Relaxed structures: Pm-3m NiAl(110) on I4/mmm Sr4As2O(101)

10 cells of NiAl(110) on 3 of Sr4As2O(101), with [2-21] along [1-1-1]; the film is strained by +3.7% and +3.1% in the plane and −1.7% along its normal. The learned potential PET-MAD placed the film on the substrate, for up to three pairs of terminations. DFT then relaxed up to 6 Å on each side of the interface, with the rest of the substrate held and the rest of the film rigid, and the same atoms of each slab alone.

The interface (60 Al, 30 As, 60 Ni, 15 O and 60 Sr atoms), relaxed in r2SCAN+rVV10:
225
Lattice="2.4194 8.5025 0 -14.5165 0 0 0 0 48" pbc="T T F"
Sr -12.102 6.694 7
Sr -7.264 6.694 7
Sr -2.425 6.694 7
O -9.682 7.312 7.183
O -4.843 7.312 7.183
O -0.004 7.312 7.183
Sr -12.102 0.951 8.264
Sr -7.264 0.951 8.264
Sr -2.425 0.951 8.264
As -12.097 4.037 8.889
As -7.258 4.037 8.889
As -2.42 4.037 8.889
Sr -9.679 6.006 9.259
Sr -4.84 6.006 9.259
Sr -0.001 6.006 9.259
As -12.101 8.32 9.978
As -7.262 8.32 9.978
As -2.423 8.32 9.978
Sr -9.677 2.827 10.932
Sr -4.838 2.827 10.932
Sr 0 2.827 10.932
Sr -12.098 5.56 11.683
O -9.678 5.594 11.688
Sr -7.259 5.56 11.683
O -4.839 5.594 11.688
Sr -2.42 5.56 11.683
O 0 5.594 11.688
Sr -9.678 8.215 12.469
Sr -4.839 8.215 12.469
Sr 0 8.215 12.469
As -12.097 2.696 13.355
As -7.258 2.696 13.355
As -2.419 2.696 13.355
Sr -9.678 4.819 13.985
Sr -4.839 4.819 13.985
Sr 0 4.819 13.985
As -12.097 6.942 14.615
As -7.258 6.942 14.615
As -2.419 6.942 14.615
Sr -9.678 1.423 15.501
Sr -4.839 1.423 15.501
Sr 0 1.423 15.501
Sr -12.097 4.131 16.304
O -9.678 4.131 16.304
Sr -7.258 4.131 16.304
O -4.839 4.131 16.304
Sr -2.419 4.131 16.304
O 0 4.131 16.304
Sr -9.678 6.838 17.108
Sr -4.839 6.838 17.108
Sr 0 6.838 17.108
As -12.097 1.319 17.994
As -7.258 1.319 17.994
As -2.419 1.319 17.994
Sr -9.678 3.442 18.624
Sr -4.839 3.442 18.624
Sr 0 3.442 18.624
As -12.097 5.566 19.254
As -7.258 5.566 19.254
As -2.419 5.566 19.254
Sr -9.678 0.046 20.14
Sr -4.839 0.046 20.14
Sr 0 0.046 20.14
Sr -12.097 2.754 20.943
O -9.678 2.754 20.943
Sr -7.258 2.754 20.943
O -4.839 2.754 20.943
Sr -2.419 2.754 20.943
O 0 2.754 20.943
Sr -9.678 5.462 21.747
Sr -4.839 5.462 21.747
Sr 0 5.462 21.747
As -9.678 8.445 22.632
As -4.839 8.445 22.632
As 0 8.445 22.632
Sr -9.678 2.065 23.263
Sr -4.839 2.065 23.263
Sr 0 2.065 23.263
As -7.239 4.207 23.819
As -12.099 4.174 23.907
As -2.423 4.192 23.851
Sr -12.072 7.204 24.653
Sr -7.247 7.226 24.703
Sr -2.453 7.206 24.689
Sr -2.425 1.343 25.594
Sr -7.238 1.353 25.612
O -4.827 1.549 25.682
O -9.661 1.623 25.74
O -0.004 1.604 25.733
Sr -12.091 1.4 25.797
Sr -9.534 4.099 26.013
Sr -0.123 4.059 26.105
Sr -4.851 4.077 26.245
As -9.729 7.063 26.841
As -4.846 7.102 26.924
As 0.04 7.067 26.873
Sr -4.816 0.867 28.133
Sr -0.215 0.749 28.209
Sr -9.42 0.961 28.281
Sr -12.054 5.737 28.386
As -7.084 2.984 28.474
Sr -7.43 5.927 28.534
Sr -2.319 5.946 28.542
As -2.457 2.898 28.567
As -12.12 2.702 29.047
Al -8.288 3.012 30.909
Al -1.049 3.111 30.909
Al -13.105 1.287 31.028
Ni -3.439 2.168 30.952
Ni -5.937 3.871 30.999
Ni -13.074 3.951 31.028
Al -5.911 1.286 31.145
Ni -10.666 2.157 31.071
Al -10.627 4.728 31.136
Al -1.018 8.122 31.105
Ni -8.322 0.427 31.211
Ni -0.956 0.458 31.2
Al -3.522 4.723 31.18
Al -5.805 6.452 31.196
Al 1.304 6.483 31.189
Ni -10.759 7.247 31.155
Ni -3.407 7.273 31.188
Al -8.282 8.073 31.158
Ni -8.303 5.599 31.283
Ni -1.086 5.623 31.27
Ni -11.95 0.494 33.048
Al -2.263 1.367 33.002
Ni -7.121 2.185 33.025
Ni 0.159 2.189 32.968
Al -11.922 3.022 33.017
Al -4.67 3.016 32.98
Ni -2.216 3.87 33.035
Al 0.208 4.707 33.043
Ni -4.637 0.496 33.105
Al -9.525 1.317 33.058
Ni -9.465 3.828 33.057
Al -7.036 4.686 33.053
Ni -11.916 5.552 33.071
Al -9.528 6.447 33.115
Al -2.259 6.459 33.136
Ni 0.153 7.323 33.149
Al -11.913 8.114 33.098
Al -4.65 8.125 33.108
Ni -4.646 5.583 33.165
Ni -7.083 7.245 33.161
Ni -1.047 0.489 35.036
Al -13.144 1.344 35.032
Al -5.882 1.341 35.039
Ni -10.726 2.188 35.04
Ni -3.456 2.186 35.022
Al -1.018 3.022 35.029
Ni -13.108 3.877 35.033
Ni -5.844 3.866 35.042
Al -10.699 4.721 35.043
Ni -8.286 5.565 35.048
Ni -8.303 0.471 35.057
Al -8.283 3.019 35.051
Al -3.423 4.71 35.058
Ni -1.006 5.567 35.052
Al -5.87 6.419 35.086
Al 1.4 6.421 35.059
Ni -10.715 7.288 35.073
Ni -3.46 7.286 35.114
Al -8.314 8.145 35.061
Al -1.042 8.147 35.079
Ni -11.917 0.479 37.04
Ni -4.659 0.479 37.04
Al -9.497 1.33 37.028
Al -2.238 1.33 37.028
Ni -7.079 2.18 37.04
Ni 0.18 2.18 37.04
Al -11.916 3.031 37.028
Al -4.658 3.031 37.028
Ni -9.498 3.88 37.04
Ni -2.24 3.88 37.04
Al -7.077 4.731 37.028
Al 0.181 4.731 37.028
Ni -11.917 5.581 37.04
Ni -4.659 5.581 37.04
Al -9.497 6.432 37.028
Al -2.238 6.432 37.028
Ni -7.078 7.281 37.04
Ni 0.18 7.281 37.04
Al -11.916 8.132 37.028
Al -4.658 8.132 37.028
Ni -8.284 0.486 38.971
Ni -1.026 0.486 38.971
Al -13.126 1.333 39.021
Al -5.867 1.333 39.021
Ni -10.704 2.186 38.971
Ni -3.445 2.186 38.971
Al -8.287 3.034 39.021
Al -1.029 3.034 39.021
Ni -13.123 3.886 38.971
Ni -5.865 3.886 38.971
Al -10.706 4.734 39.021
Al -3.448 4.734 39.021
Ni -8.284 5.587 38.971
Ni -1.026 5.587 38.971
Al -5.867 6.435 39.021
Al 1.391 6.435 39.021
Ni -10.704 7.287 38.971
Ni -3.445 7.287 38.971
Al -8.287 8.135 39.021
Al -1.029 8.135 39.021
Ni -11.911 0.488 40.896
Ni -4.653 0.488 40.896
Ni -7.072 2.188 40.896
Ni 0.186 2.188 40.896
Ni -9.492 3.889 40.896
Ni -2.233 3.889 40.896
Ni -11.911 5.59 40.896
Ni -4.653 5.59 40.896
Ni -7.072 7.29 40.896
Ni 0.186 7.29 40.896
Al -9.494 1.338 41.013
Al -2.236 1.338 41.013
Al -11.914 3.038 41.013
Al -4.655 3.038 41.013
Al -7.075 4.739 41.013
Al 0.183 4.739 41.013
Al -9.494 6.439 41.013
Al -2.236 6.439 41.013
Al -11.914 8.14 41.013
Al -4.655 8.14 41.013

The strained slab of Pm-3m NiAl(110) alone (60 Al and 60 Ni atoms), relaxed in r2SCAN+rVV10:
120
Lattice="2.4194 8.5025 0 -14.5165 0 0 0 0 23.04" pbc="T T F"
Al -13.122 1.332 6.528
Al -5.864 1.331 6.528
Al -8.283 3.032 6.527
Al -1.025 3.032 6.528
Al -10.703 4.733 6.528
Al -3.444 4.733 6.528
Al -5.864 6.433 6.528
Al 1.394 6.434 6.528
Al -8.283 8.134 6.528
Al -1.025 8.134 6.528
Ni -8.283 0.481 6.677
Ni -1.024 0.482 6.677
Ni -10.702 2.182 6.677
Ni -3.444 2.182 6.677
Ni -13.122 3.883 6.677
Ni -5.864 3.883 6.677
Ni -8.282 5.583 6.677
Ni -1.024 5.583 6.677
Ni -10.703 7.284 6.677
Ni -3.444 7.283 6.677
Al -9.494 1.33 8.541
Al -2.235 1.33 8.541
Al -11.913 3.031 8.541
Al -4.655 3.031 8.541
Al -7.074 4.731 8.541
Al 0.184 4.731 8.541
Al -9.493 6.431 8.541
Al -2.235 6.432 8.541
Al -11.913 8.132 8.542
Al -4.655 8.132 8.541
Ni -11.913 0.48 8.572
Ni -4.654 0.48 8.572
Ni -7.075 2.18 8.572
Ni 0.184 2.18 8.572
Ni -9.494 3.88 8.572
Ni -2.236 3.881 8.572
Ni -11.913 5.582 8.572
Ni -4.655 5.582 8.571
Ni -7.074 7.282 8.572
Ni 0.184 7.282 8.572
Ni -8.284 0.479 10.526
Ni -1.026 0.479 10.526
Al -13.123 1.329 10.533
Al -5.865 1.33 10.533
Ni -10.704 2.179 10.526
Ni -3.445 2.18 10.526
Al -8.284 3.03 10.533
Al -1.026 3.03 10.533
Ni -13.123 3.88 10.526
Ni -5.864 3.88 10.526
Al -10.704 4.73 10.533
Al -3.445 4.731 10.533
Ni -8.284 5.581 10.526
Ni -1.026 5.581 10.526
Al -5.865 6.431 10.533
Al 1.394 6.431 10.533
Ni -10.703 7.28 10.526
Ni -3.446 7.281 10.526
Al -8.284 8.132 10.533
Al -1.026 8.132 10.533
Ni -11.913 0.479 12.517
Ni -4.655 0.479 12.517
Al -9.493 1.33 12.505
Al -2.235 1.33 12.505
Ni -7.075 2.179 12.517
Ni 0.184 2.179 12.517
Al -11.912 3.03 12.505
Al -4.654 3.03 12.505
Ni -9.494 3.88 12.517
Ni -2.236 3.88 12.517
Al -7.073 4.731 12.505
Al 0.185 4.731 12.505
Ni -11.913 5.58 12.517
Ni -4.655 5.58 12.517
Al -9.493 6.431 12.505
Al -2.234 6.431 12.505
Ni -7.075 7.281 12.517
Ni 0.184 7.281 12.517
Al -11.912 8.132 12.505
Al -4.654 8.132 12.505
Ni -8.28 0.485 14.447
Ni -1.022 0.485 14.447
Ni -10.7 2.185 14.447
Ni -3.442 2.185 14.447
Ni -13.119 3.886 14.447
Ni -5.861 3.886 14.447
Ni -8.28 5.586 14.447
Ni -1.022 5.586 14.447
Ni -10.7 7.287 14.447
Ni -3.442 7.287 14.447
Al -13.122 1.333 14.498
Al -5.864 1.333 14.498
Al -8.283 3.033 14.498
Al -1.025 3.033 14.498
Al -10.702 4.734 14.498
Al -3.444 4.734 14.498
Al -5.864 6.434 14.498
Al 1.395 6.434 14.498
Al -8.283 8.135 14.498
Al -1.025 8.135 14.498
Ni -11.907 0.487 16.373
Ni -4.649 0.487 16.373
Ni -7.068 2.188 16.373
Ni 0.19 2.188 16.373
Ni -9.488 3.888 16.373
Ni -2.23 3.888 16.373
Ni -11.907 5.589 16.373
Ni -4.649 5.589 16.373
Ni -7.068 7.289 16.373
Ni 0.19 7.289 16.373
Al -9.49 1.337 16.49
Al -2.232 1.337 16.49
Al -11.91 3.038 16.49
Al -4.651 3.038 16.49
Al -7.071 4.738 16.49
Al 0.187 4.738 16.49
Al -9.49 6.439 16.49
Al -2.232 6.439 16.49
Al -11.91 8.139 16.49
Al -4.652 8.139 16.49

The interface (60 Al, 30 As, 60 Ni, 15 O and 60 Sr atoms), relaxed in r2SCAN+rVV10:
225
Lattice="2.4194 8.5025 0 -14.5165 0 0 0 0 48" pbc="T T F"
Sr -12.114 1.093 6.958
Sr -7.275 1.093 6.958
Sr -2.436 1.093 6.958
As -12.096 3.874 7.662
As -7.258 3.874 7.662
As -2.419 3.874 7.662
Sr -9.677 5.827 7.667
Sr -4.838 5.827 7.667
Sr 0.001 5.827 7.667
As -12.109 8.254 8.441
As -7.27 8.254 8.441
As -2.431 8.254 8.441
Sr -9.681 2.753 9.599
Sr -4.842 2.753 9.599
Sr -0.003 2.753 9.599
Sr -12.098 5.53 10.221
Sr -7.259 5.53 10.221
Sr -2.42 5.53 10.221
O -9.679 5.588 10.162
O -4.84 5.588 10.162
O -0.001 5.588 10.162
Sr -9.68 8.13 10.983
Sr -4.842 8.13 10.983
Sr -0.003 8.13 10.983
As -12.097 2.696 11.911
As -7.258 2.696 11.911
As -2.419 2.696 11.911
Sr -9.678 4.819 12.541
Sr -4.839 4.819 12.541
Sr 0 4.819 12.541
As -12.097 6.942 13.171
As -7.258 6.942 13.171
As -2.419 6.942 13.171
Sr -9.678 1.423 14.057
Sr -4.839 1.423 14.057
Sr 0 1.423 14.057
Sr -12.097 4.131 14.86
O -9.678 4.131 14.86
Sr -7.258 4.131 14.86
O -4.839 4.131 14.86
Sr -2.419 4.131 14.86
O 0 4.131 14.86
Sr -9.678 6.838 15.664
Sr -4.839 6.838 15.664
Sr 0 6.838 15.664
As -12.097 1.319 16.55
As -7.258 1.319 16.55
As -2.419 1.319 16.55
Sr -9.678 3.442 17.18
Sr -4.839 3.442 17.18
Sr 0 3.442 17.18
As -12.097 5.566 17.81
As -7.258 5.566 17.81
As -2.419 5.566 17.81
Sr -9.678 0.046 18.695
Sr -4.839 0.046 18.695
Sr 0 0.046 18.695
Sr -12.097 2.754 19.499
O -9.678 2.754 19.499
Sr -7.258 2.754 19.499
O -4.839 2.754 19.499
Sr -2.419 2.754 19.499
O 0 2.754 19.499
Sr -9.678 5.462 20.303
Sr -4.839 5.462 20.303
Sr 0 5.462 20.303
As -9.678 8.445 21.188
As -4.839 8.445 21.188
As 0 8.445 21.188
Sr -9.678 2.065 21.819
Sr -4.839 2.065 21.819
Sr 0 2.065 21.819
As -12.097 4.189 22.449
As -7.258 4.189 22.449
As -2.419 4.189 22.449
Sr -12.097 7.172 23.334
Sr -7.258 7.172 23.334
Sr -2.419 7.172 23.334
O -4.836 1.126 24.058
O -0.001 1.121 24.095
O -9.675 1.187 24.097
Sr -12.089 1.313 24.093
Sr -7.261 1.346 24.086
Sr -2.42 1.333 24.076
Sr -0.017 4.137 24.944
Sr -9.679 4.183 24.9
Sr -4.819 4.224 24.907
As -0.015 7.071 25.907
As -9.635 7.081 25.992
As -4.862 7.172 25.989
Sr -4.829 0.849 26.437
Sr -0.013 0.755 26.466
Sr -9.661 0.932 26.532
As -7.217 3.072 26.671
As -12.152 2.841 26.753
As -2.413 2.903 26.762
Sr -7.145 5.904 27.92
Sr -2.534 5.904 27.878
Sr -12.118 5.632 27.961
Sr -2.442 0.219 28.559
Sr -12.157 0.28 28.638
Sr -7.136 0.768 28.674
O -2.421 8.29 28.762
O -12.115 7.942 28.941
O -9.641 0.267 28.979
Al -12.105 7.585 30.726
Ni -2.4 8.251 30.743
Al -9.66 0.594 30.754
Al -4.839 2.395 31.132
Al -7.245 4.019 31.099
Al 0.013 4.137 31.065
Al -9.663 5.793 31.108
Al -12.117 2.482 31.165
Ni -9.679 3.225 31.229
Ni -2.42 3.218 31.228
Ni -4.82 4.914 31.224
Ni -12.103 5.015 31.228
Al -2.386 5.731 31.208
Ni -7.198 6.49 31.247
Ni 0.045 6.648 31.24
Al -4.819 7.368 31.239
Ni -0.04 1.637 31.285
Al -2.441 0.755 31.425
Ni -7.287 1.535 31.364
Ni -9.677 8.371 31.385
Al -5.966 0.617 33.059
Al -13.33 0.755 33.136
Ni -10.839 1.499 33.074
Al -8.502 2.41 33.14
Al -10.876 4.115 33.101
Al -3.619 4.089 33.138
Al 1.225 5.805 33.125
Ni -10.909 6.698 33.095
Al -8.408 7.442 33.107
Al -1.239 7.505 33.073
Ni 1.31 8.286 33.106
Ni -6.079 8.36 33.067
Ni -3.684 1.613 33.237
Al -1.208 2.445 33.169
Ni -6.029 3.203 33.168
Ni -13.318 3.308 33.168
Ni -8.451 4.916 33.154
Ni -1.183 4.951 33.174
Al -6.024 5.739 33.151
Ni -3.586 6.6 33.18
Al -9.667 0.685 35.093
Al -2.389 0.688 35.085
Ni -7.252 1.504 35.071
Ni 0.027 1.569 35.117
Al -12.066 2.395 35.082
Al -4.854 2.393 35.148
Ni -9.685 3.253 35.104
Ni -2.402 3.26 35.143
Al -7.254 4.077 35.117
Al 0.017 4.117 35.134
Ni -4.841 4.927 35.138
Ni -12.071 4.952 35.105
Al -9.678 5.804 35.086
Al -2.397 5.794 35.126
Ni -7.254 6.632 35.109
Ni 0.018 6.678 35.097
Al -12.073 7.501 35.114
Al -4.843 7.492 35.085
Ni -9.655 8.347 35.065
Ni -2.408 8.334 35.095
Al -13.295 0.693 37.08
Al -6.037 0.693 37.08
Ni -10.877 1.543 37.093
Ni -3.619 1.543 37.093
Al -8.456 2.393 37.08
Al -1.198 2.393 37.08
Ni -13.296 3.243 37.093
Ni -6.038 3.243 37.093
Al -10.876 4.094 37.08
Al -3.618 4.094 37.08
Ni -8.458 4.944 37.093
Ni -1.199 4.944 37.093
Al -6.037 5.795 37.08
Al 1.221 5.795 37.08
Ni -10.877 6.644 37.093
Ni -3.619 6.644 37.093
Al -8.456 7.495 37.08
Al -1.198 7.495 37.08
Ni -6.038 8.345 37.093
Ni 1.22 8.345 37.093
Ni -7.244 1.549 39.023
Ni 0.014 1.549 39.023
Ni -9.663 3.249 39.023
Ni -2.405 3.249 39.023
Ni -12.083 4.95 39.023
Ni -4.824 4.95 39.023
Ni -7.244 6.65 39.023
Ni 0.014 6.65 39.023
Ni -9.663 8.351 39.023
Ni -2.405 8.351 39.023
Al -9.666 0.696 39.073
Al -2.408 0.696 39.073
Al -12.085 2.397 39.073
Al -4.827 2.397 39.073
Al -7.247 4.097 39.073
Al 0.012 4.097 39.073
Al -9.666 5.798 39.073
Al -2.408 5.798 39.073
Al -12.085 7.498 39.073
Al -4.827 7.498 39.073
Ni -10.871 1.551 40.948
Ni -3.613 1.551 40.948
Ni -13.29 3.252 40.948
Ni -6.032 3.252 40.948
Ni -8.451 4.952 40.948
Ni -1.193 4.952 40.948
Ni -10.871 6.653 40.948
Ni -3.613 6.653 40.948
Ni -6.032 8.353 40.948
Ni 1.226 8.353 40.948
Al -13.293 0.701 41.065
Al -6.035 0.701 41.065
Al -8.454 2.401 41.065
Al -1.196 2.401 41.065
Al -10.873 4.101 41.065
Al -3.615 4.101 41.065
Al -6.035 5.802 41.065
Al 1.224 5.802 41.065
Al -8.454 7.503 41.065
Al -1.196 7.503 41.065
